Relaxed crystal structures

Hf36SnSi17C18 (P-6m2), relaxed in r2SCAN:
{"group": "P-6m2", "cell": {"a": 9.818, "c": 13.417}, "sites": [["Hf", "2g", 0, 0, 0.3477], ["Hf", "2h", "1/3", "2/3", 0.3417], ["Hf", "2i", "2/3", "1/3", 0.3475], ["Hf", "6n", 0.2214, 0.7786, 0.1535], ["Hf", "6n", 0.5561, 0.4439, 0.1565], ["Hf", "6n", 0.8869, 0.1131, 0.1613], ["Hf", "12o", 0.0013, 0.3352, 0.346], ["Sn", "1a", 0, 0, 0], ["Si", "1c", "1/3", "2/3", 0], ["Si", "1e", "2/3", "1/3", 0], ["Si", "3k", 0.2262, 0.7738, 0.5], ["Si", "3k", 0.5538, 0.4462, 0.5], ["Si", "3k", 0.8874, 0.1126, 0.5], ["Si", "6l", 0.3365, 0.0105, 0], ["C", "6n", 0.1115, 0.8885, 0.2525], ["C", "6n", 0.4443, 0.5557, 0.2485], ["C", "6n", 0.7771, 0.2229, 0.253]]}

Hf36CoSi17C18 (Amm2), relaxed in r2SCAN:
{"group": "Amm2", "cell": {"a": 13.365, "b": 9.812, "c": 17}, "sites": [["Hf", "4c", 0.1517, 0, 0], ["Hf", "4c", 0.152, 0, 0.3336], ["Hf", "4c", 0.1657, 0, 0.6647], ["Hf", "4c", 0.3422, 0, 0.2221], ["Hf", "4c", 0.3429, 0, 0.889], ["Hf", "4c", 0.3515, 0, 0.5542], ["Hf", "8f", 0.1527, 0.1655, 0.8314], ["Hf", "8f", 0.1549, 0.1682, 0.1656], ["Hf", "8f", 0.1577, 0.1621, 0.5011], ["Hf", "8f", 0.3436, 0.1676, 0.3876], ["Hf", "8f", 0.3451, 0.1648, 0.0542], ["Hf", "8f", 0.348, 0.1691, 0.7228], ["Co", "2a", 0, 0, 0.5755], ["Si", "2a", 0, 0, 0.223], ["Si", "2a", 0, 0, 0.8884], ["Si", "2b", 0.5, 0, 0.3327], ["Si", "2b", 0.5, 0, 0.6706], ["Si", "2b", 0.5, 0, 0.9983], ["Si", "4d", 0, 0.1514, 0.7023], ["Si", "4d", 0, 0.1738, 0.3946], ["Si", "4d", 0, 0.1876, 0.0555], ["Si", "4e", 0.5, 0.1552, 0.1659], ["Si", "4e", 0.5, 0.1641, 0.8364], ["Si", "4e", 0.5, 0.1732, 0.4943], ["C", "4c", 0.2477, 0, 0.1103], ["C", "4c", 0.2516, 0, 0.4434], ["C", "4c", 0.2516, 0, 0.7774], ["C", "8f", 0.2472, 0.167, 0.9439], ["C", "8f", 0.2476, 0.1667, 0.2773], ["C", "8f", 0.2562, 0.1682, 0.6107]]}

Hf36CoSi17C18 (P-6m2), no spin, relaxed in r2SCAN:
{"group": "P-6m2", "cell": {"a": 9.797, "c": 13.408}, "sites": [["Hf", "2g", 0, 0, 0.3537], ["Hf", "2h", "1/3", "2/3", 0.3432], ["Hf", "2i", "2/3", "1/3", 0.3392], ["Hf", "6n", 0.2216, 0.7784, 0.1566], ["Hf", "6n", 0.5549, 0.4451, 0.1501], ["Hf", "6n", 0.8928, 0.1072, 0.1633], ["Hf", "12o", -0.0013, 0.3357, 0.3455], ["Co", "1a", 0, 0, 0], ["Si", "1c", "1/3", "2/3", 0], ["Si", "1e", "2/3", "1/3", 0], ["Si", "3k", 0.2254, 0.7746, 0.5], ["Si", "3k", 0.5617, 0.4383, 0.5], ["Si", "3k", 0.8812, 0.1188, 0.5], ["Si", "6l", 0.2862, -0.0125, 0], ["C", "6n", 0.112, 0.888, 0.2569], ["C", "6n", 0.4448, 0.5552, 0.2482], ["C", "6n", 0.7777, 0.2223, 0.2458]]}

Hf36ZrSi17C18 (P-6m2), relaxed in r2SCAN:
{"group": "P-6m2", "cell": {"a": 9.807, "c": 13.448}, "sites": [["Hf", "2g", 0, 0, 0.3567], ["Hf", "2h", "1/3", "2/3", 0.335], ["Hf", "2i", "2/3", "1/3", 0.3459], ["Hf", "6n", 0.2188, 0.7812, 0.1505], ["Hf", "6n", 0.556, 0.444, 0.1543], ["Hf", "6n", 0.8891, 0.1109, 0.1676], ["Hf", "12o", 0.0018, 0.3379, 0.3471], ["Zr", "1a", 0, 0, 0], ["Si", "1c", "1/3", "2/3", 0], ["Si", "1e", "2/3", "1/3", 0], ["Si", "3k", 0.2346, 0.7654, 0.5], ["Si", "3k", 0.557, 0.443, 0.5], ["Si", "3k", 0.8801, 0.1199, 0.5], ["Si", "6l", 0.3232, 0.02, 0], ["C", "6n", 0.1118, 0.8882, 0.2593], ["C", "6n", 0.4445, 0.5555, 0.245], ["C", "6n", 0.777, 0.223, 0.2528]]}

Hf36AgSi17C18 (P-6m2), no spin, relaxed in r2SCAN:
{"group": "P-6m2", "cell": {"a": 9.822, "c": 13.394}, "sites": [["Hf", "2g", 0, 0, 0.3511], ["Hf", "2h", "1/3", "2/3", 0.3387], ["Hf", "2i", "2/3", "1/3", 0.347], ["Hf", "6n", 0.2206, 0.7794, 0.1513], ["Hf", "6n", 0.5564, 0.4436, 0.1554], ["Hf", "6n", 0.8894, 0.1106, 0.1631], ["Hf", "12o", 0.0017, 0.3365, 0.3461], ["Ag", "1a", 0, 0, 0], ["Si", "1c", "1/3", "2/3", 0], ["Si", "1e", "2/3", "1/3", 0], ["Si", "3k", 0.2296, 0.7704, 0.5], ["Si", "3k", 0.5545, 0.4455, 0.5], ["Si", "3k", 0.8839, 0.1161, 0.5], ["Si", "6l", 0.3316, 0.0231, 0], ["C", "6n", 0.112, 0.888, 0.2544], ["C", "6n", 0.4444, 0.5556, 0.2458], ["C", "6n", 0.7776, 0.2224, 0.2521]]}

Hf36GaSi17C18 (P-6m2), no spin, relaxed in r2SCAN:
{"group": "P-6m2", "cell": {"a": 9.811, "c": 13.38}, "sites": [["Hf", "2g", 0, 0, 0.3484], ["Hf", "2h", "1/3", "2/3", 0.3414], ["Hf", "2i", "2/3", "1/3", 0.3458], ["Hf", "6n", 0.2211, 0.7789, 0.1529], ["Hf", "6n", 0.5559, 0.4441, 0.1548], ["Hf", "6n", 0.889, 0.111, 0.1596], ["Hf", "12o", 0.0007, 0.3351, 0.3454], ["Ga", "1a", 0, 0, 0], ["Si", "1c", "1/3", "2/3", 0], ["Si", "1e", "2/3", "1/3", 0], ["Si", "3k", 0.2261, 0.7739, 0.5], ["Si", "3k", 0.555, 0.445, 0.5], ["Si", "3k", 0.8863, 0.1137, 0.5], ["Si", "6l", 0.3298, 0.0105, 0], ["C", "6n", 0.1115, 0.8885, 0.2525], ["C", "6n", 0.4444, 0.5556, 0.2477], ["C", "6n", 0.7775, 0.2225, 0.2511]]}

Hf36PdSi17C18 (P-6m2), no spin, relaxed in r2SCAN:
{"group": "P-6m2", "cell": {"a": 9.81, "c": 13.398}, "sites": [["Hf", "2g", 0, 0, 0.3532], ["Hf", "2h", "1/3", "2/3", 0.3402], ["Hf", "2i", "2/3", "1/3", 0.3433], ["Hf", "6n", 0.2209, 0.7791, 0.1531], ["Hf", "6n", 0.5557, 0.4443, 0.1527], ["Hf", "6n", 0.8909, 0.1091, 0.164], ["Hf", "12o", 0.0005, 0.3366, 0.3459], ["Pd", "1a", 0, 0, 0], ["Si", "1c", "1/3", "2/3", 0], ["Si", "1e", "2/3", "1/3", 0], ["Si", "3k", 0.2284, 0.7716, 0.5], ["Si", "3k", 0.5577, 0.4423, 0.5], ["Si", "3k", 0.8816, 0.1184, 0.5], ["Si", "6l", 0.3152, 0.0107, 0], ["C", "6n", 0.1121, 0.8879, 0.2558], ["C", "6n", 0.4446, 0.5554, 0.2464], ["C", "6n", 0.7777, 0.2223, 0.2495]]}

Hf36NiSi17C18 (P-6m2), relaxed in r2SCAN:
{"group": "P-6m2", "cell": {"a": 9.808, "c": 13.369}, "sites": [["Hf", "2g", 0, 0, 0.3516], ["Hf", "2h", "1/3", "2/3", 0.3394], ["Hf", "2i", "2/3", "1/3", 0.345], ["Hf", "6n", 0.1078, 0.8922, 0.1606], ["Hf", "6n", 0.4453, 0.5547, 0.1502], ["Hf", "6n", 0.7781, 0.2219, 0.1568], ["Hf", "12o", 0.0015, 0.3363, 0.3454], ["Ni", "1a", 0, 0, 0], ["Si", "1c", "1/3", "2/3", 0], ["Si", "1e", "2/3", "1/3", 0], ["Si", "3k", 0.1171, 0.8829, 0.5], ["Si", "3k", 0.4386, 0.5614, 0.5], ["Si", "3k", 0.7769, 0.2231, 0.5], ["Si", "6l", 0.3102, 0.0104, 0], ["C", "6n", 0.2221, 0.7779, 0.2459], ["C", "6n", 0.5553, 0.4447, 0.249], ["C", "6n", 0.8881, 0.1119, 0.2552]]}

ScHf36Si17C18 (P-6m2), relaxed in r2SCAN:
{"group": "P-6m2", "cell": {"a": 9.808, "c": 13.449}, "sites": [["Sc", "1a", 0, 0, 0], ["Hf", "2g", 0, 0, 0.3568], ["Hf", "2h", "1/3", "2/3", 0.335], ["Hf", "2i", "2/3", "1/3", 0.3456], ["Hf", "6n", 0.2188, 0.7812, 0.1508], ["Hf", "6n", 0.556, 0.444, 0.1541], ["Hf", "6n", 0.8891, 0.1109, 0.1676], ["Hf", "12o", 0.0018, 0.338, 0.3471], ["Si", "1c", "1/3", "2/3", 0], ["Si", "1e", "2/3", "1/3", 0], ["Si", "3k", 0.235, 0.765, 0.5], ["Si", "3k", 0.5574, 0.4426, 0.5], ["Si", "3k", 0.8795, 0.1205, 0.5], ["Si", "6l", 0.3215, 0.0176, 0], ["C", "6n", 0.1118, 0.8882, 0.2598], ["C", "6n", 0.4446, 0.5554, 0.2453], ["C", "6n", 0.7773, 0.2227, 0.2526]]}

Hf36CuSi17C18 (P-6m2), relaxed in r2SCAN:
{"group": "P-6m2", "cell": {"a": 9.816, "c": 13.356}, "sites": [["Hf", "2g", 0, 0, 0.3502], ["Hf", "2h", "1/3", "2/3", 0.3406], ["Hf", "2i", "2/3", "1/3", 0.3452], ["Hf", "6n", 0.2209, 0.7791, 0.1521], ["Hf", "6n", 0.5559, 0.4441, 0.1541], ["Hf", "6n", 0.8909, 0.1091, 0.1599], ["Hf", "12o", 0.0008, 0.3355, 0.3454], ["Cu", "1a", 0, 0, 0], ["Si", "1c", "1/3", "2/3", 0], ["Si", "1e", "2/3", "1/3", 0], ["Si", "3k", 0.2273, 0.7727, 0.5], ["Si", "3k", 0.5556, 0.4444, 0.5], ["Si", "3k", 0.8844, 0.1156, 0.5], ["Si", "6l", 0.3266, 0.015, 0], ["C", "6n", 0.1118, 0.8882, 0.2535], ["C", "6n", 0.4444, 0.5556, 0.2465], ["C", "6n", 0.7779, 0.2221, 0.2502]]}

Hf36Si17C18Sb (P-6m2), relaxed in r2SCAN:
{"group": "P-6m2", "cell": {"a": 9.824, "c": 13.397}, "sites": [["Hf", "2g", 0, 0, 0.3445], ["Hf", "2h", "1/3", "2/3", 0.3486], ["Hf", "2i", "2/3", "1/3", 0.3441], ["Hf", "6n", 0.2228, 0.7772, 0.1583], ["Hf", "6n", 0.5526, 0.4474, 0.1577], ["Hf", "6n", 0.889, 0.111, 0.155], ["Hf", "12o", 0.3329, 0.0007, 0.346], ["Si", "1a", 0, 0, 0], ["Si", "1c", "1/3", "2/3", 0], ["Si", "3k", 0.2196, 0.7804, 0.5], ["Si", "3k", 0.5572, 0.4428, 0.5], ["Si", "3k", 0.8901, 0.1099, 0.5], ["Si", "6l", 0.0121, 0.3357, 0], ["C", "6n", 0.111, 0.889, 0.2507], ["C", "6n", 0.444, 0.556, 0.2532], ["C", "6n", 0.7779, 0.2221, 0.2499], ["Sb", "1e", "2/3", "1/3", 0]]}

Hf36ZnSi17C18 (P-6m2), relaxed in r2SCAN:
{"group": "P-6m2", "cell": {"a": 9.819, "c": 13.361}, "sites": [["Hf", "2g", 0, 0, 0.3501], ["Hf", "2h", "1/3", "2/3", 0.34], ["Hf", "2i", "2/3", "1/3", 0.3461], ["Hf", "6n", 0.2208, 0.7792, 0.1517], ["Hf", "6n", 0.556, 0.444, 0.1546], ["Hf", "6n", 0.8899, 0.1101, 0.1604], ["Hf", "12o", 0.0011, 0.3357, 0.3456], ["Zn", "1a", 0, 0, 0], ["Si", "1c", "1/3", "2/3", 0], ["Si", "1e", "2/3", "1/3", 0], ["Si", "3k", 0.228, 0.772, 0.5], ["Si", "3k", 0.555, 0.445, 0.5], ["Si", "3k", 0.8847, 0.1153, 0.5], ["Si", "6l", 0.3293, 0.0156, 0], ["C", "6n", 0.1117, 0.8883, 0.2534], ["C", "6n", 0.4444, 0.5556, 0.2465], ["C", "6n", 0.7776, 0.2224, 0.2512]]}

Hf36NiSi17C18 (Amm2), no spin, relaxed in r2SCAN:
{"group": "Amm2", "cell": {"a": 13.382, "b": 9.817, "c": 16.996}, "sites": [["Hf", "4c", 0.151, 0, 0], ["Hf", "4c", 0.1532, 0, 0.3328], ["Hf", "4c", 0.1658, 0, 0.6643], ["Hf", "4c", 0.3438, 0, 0.2223], ["Hf", "4c", 0.3407, 0, 0.8891], ["Hf", "4c", 0.3493, 0, 0.5542], ["Hf", "8f", 0.1518, 0.1655, 0.8302], ["Hf", "8f", 0.1569, 0.1669, 0.165], ["Hf", "8f", 0.1556, 0.162, 0.5005], ["Hf", "8f", 0.3422, 0.1688, 0.3872], ["Hf", "8f", 0.3446, 0.1662, 0.0528], ["Hf", "8f", 0.3473, 0.1695, 0.7218], ["Ni", "2a", 0, 0, 0.5829], ["Si", "2a", 0, 0, 0.2242], ["Si", "2a", 0, 0, 0.8877], ["Si", "2b", 0.5, 0, 0.3478], ["Si", "2b", 0.5, 0, 0.6774], ["Si", "2b", 0.5, 0, 1.0053], ["Si", "4d", 0, 0.1565, 0.6928], ["Si", "4d", 0, 0.1718, 0.3905], ["Si", "4d", 0, 0.1863, 0.0582], ["Si", "4e", 0.5, 0.1449, 0.1595], ["Si", "4e", 0.5, 0.1476, 0.8307], ["Si", "4e", 0.5, 0.1573, 0.4897], ["C", "4c", 0.249, 0, 0.1096], ["C", "4c", 0.2494, 0, 0.443], ["C", "4c", 0.2501, 0, 0.777], ["C", "8f", 0.2451, 0.1674, 0.9433], ["C", "8f", 0.2485, 0.1666, 0.2767], ["C", "8f", 0.2554, 0.1684, 0.6099]]}

Hf2SiC (P63/mmc), no spin, relaxed in r2SCAN:
{"group": "P6_3/mmc", "cell": {"a": 3.27, "c": 13.345}, "sites": [["Hf", "4f", "1/3", "2/3", 0.5952], ["Si", "2c", "1/3", "2/3", 0.25], ["C", "2a", 0, 0, 0]]}

Hf36SnSi17C18 (P-6m2), relaxed in PBEsol:
{"group": "P-6m2", "cell": {"a": 9.723, "c": 13.403}, "sites": [["Hf", "2g", 0, 0, 0.3471], ["Hf", "2h", "1/3", "2/3", 0.3423], ["Hf", "2i", "2/3", "1/3", 0.3476], ["Hf", "6n", 0.2216, 0.7784, 0.154], ["Hf", "6n", 0.5561, 0.4439, 0.1568], ["Hf", "6n", 0.8869, 0.1131, 0.1608], ["Hf", "12o", 0.0011, 0.3349, 0.346], ["Sn", "1a", 0, 0, 0], ["Si", "1c", "1/3", "2/3", 0], ["Si", "1e", "2/3", "1/3", 0], ["Si", "3k", 0.2256, 0.7744, 0.5], ["Si", "3k", 0.5538, 0.4462, 0.5], ["Si", "3k", 0.8878, 0.1122, 0.5], ["Si", "6l", 0.3374, 0.0087, 0], ["C", "6n", 0.1115, 0.8885, 0.2521], ["C", "6n", 0.4444, 0.5556, 0.249], ["C", "6n", 0.7771, 0.2229, 0.253]]}
